Relaxed structures: FrTl2NbS4

In FrTl2NbS4, a fraction x of the S atoms was replaced by Se. Every composition used one cell of 8 atoms with 4 of these sites, and the atoms and the lattice relaxed.

FrTl2NbS4 (I-42m), relaxed in r2SCAN+D3(BJ)-ATM (our DFT code):
{"group": "I-42m", "cell": {"a": 7.731, "c": 8.518}, "sites": [["Fr", "2a", 0, 0, 0], ["Nb", "2b", 0, 0, 0.5], ["S", "8i", 0.1745, 0.1745, 0.3524], ["Tl", "4c", 0, 0.5, 0]]}

FrTl2NbS4 (I-42m), relaxed in mBEEF (VASP):
{"group": "I-42m", "cell": {"a": 7.871, "c": 8.841}, "sites": [["Fr", "2a", 0, 0, 0], ["Nb", "2b", 0, 0, 0.5], ["S", "8i", 0.1707, 0.1707, 0.3582], ["Tl", "4c", 0, 0.5, 0]]}

FrTl2NbSeS3 (Cm), relaxed in PBEsol (our DFT code):
{"group": "Cm", "cell": {"a": 8.588, "b": 10.203, "c": 6.967, "beta": 123.99}, "sites": [["Fr", "2a", 0.0387, 0, 0.0189], ["Nb", "2a", 0.0265, 0.5, 0.9993], ["S", "2a", 0.317, 0.5, 0.3413], ["S", "4b", 0.3752, 0.1783, 0.0091], ["Se", "2a", 0.4969, 0, 0.6314], ["Tl", "4b", 0.1852, 0.2713, 0.4955]]}

FrTl2NbSe2S2 (Fmm2), relaxed in PBEsol (our DFT code):
{"group": "Fmm2", "cell": {"a": 10.067, "b": 11.647, "c": 8.619}, "sites": [["Fr", "4a", 0, 0, 0.0342], ["Nb", "4a", 0, 0, 0.5293], ["S", "8d", 0.1791, 0, 0.3729], ["Se", "8c", 0, 0.1829, 0.6652], ["Tl", "8b", 0.25, 0.25, 0.4301]]}

FrTl2NbSe2S2 (Fmm2), relaxed in r2SCAN+D3(BJ)-ATM (our DFT code):
{"group": "Fmm2", "cell": {"a": 10.232, "b": 11.773, "c": 8.715}, "sites": [["Fr", "4a", 0, 0, 0.0331], ["Nb", "4a", 0, 0, 0.5276], ["S", "8d", 0.1772, 0, 0.3732], ["Se", "8c", 0, 0.18, 0.6658], ["Tl", "8b", 0.25, 0.25, 0.4307]]}

FrTl2NbSe2S2 (Fmm2), relaxed in mBEEF (VASP):
{"group": "Fmm2", "cell": {"a": 10.448, "b": 11.951, "c": 9.055}, "sites": [["Fr", "4a", 0, 0, 0.0364], ["Nb", "4a", 0, 0, 0.5222], ["S", "8d", 0.1744, 0, 0.376], ["Se", "8c", 0, 0.1751, 0.6575], ["Tl", "8b", 0.25, 0.25, 0.4372]]}

FrTl2NbSe3S (Cm), relaxed in PBEsol (our DFT code):
{"group": "Cm", "cell": {"a": 8.657, "b": 11.552, "c": 6.653, "beta": 128.56}, "sites": [["Fr", "2a", 0.4776, 0.5, 0.9996], ["Nb", "2a", 0.4831, 0, 0.0084], ["S", "2a", 0.306, 0.5, 0.3523], ["Se", "2a", 0.4583, 0, 0.6299], ["Se", "4b", 0.3442, 0.182, 0.0086], ["Tl", "4b", 0.2933, 0.2518, 0.4963]]}

FrTl2NbSe4 (I-42m), relaxed in PBEsol (our DFT code):
{"group": "I-42m", "cell": {"a": 7.838, "c": 8.723}, "sites": [["Fr", "2a", 0, 0, 0], ["Nb", "2b", 0, 0, 0.5], ["Se", "8i", 0.1815, 0.1815, 0.3497], ["Tl", "4c", 0, 0.5, 0]]}

FrTl2NbSe4 (I-42m), relaxed in r2SCAN+D3(BJ)-ATM (our DFT code):
{"group": "I-42m", "cell": {"a": 7.937, "c": 8.802}, "sites": [["Fr", "2a", 0, 0, 0], ["Nb", "2b", 0, 0, 0.5], ["Se", "8i", 0.1792, 0.1792, 0.3496], ["Tl", "4c", 0, 0.5, 0]]}

FrTl2NbSe4 (I-42m), relaxed in mBEEF (VASP):
{"group": "I-42m", "cell": {"a": 8.066, "c": 9.181}, "sites": [["Fr", "2a", 0, 0, 0], ["Nb", "2b", 0, 0, 0.5], ["Se", "8i", 0.1757, 0.1757, 0.3565], ["Tl", "4c", 0, 0.5, 0]]}
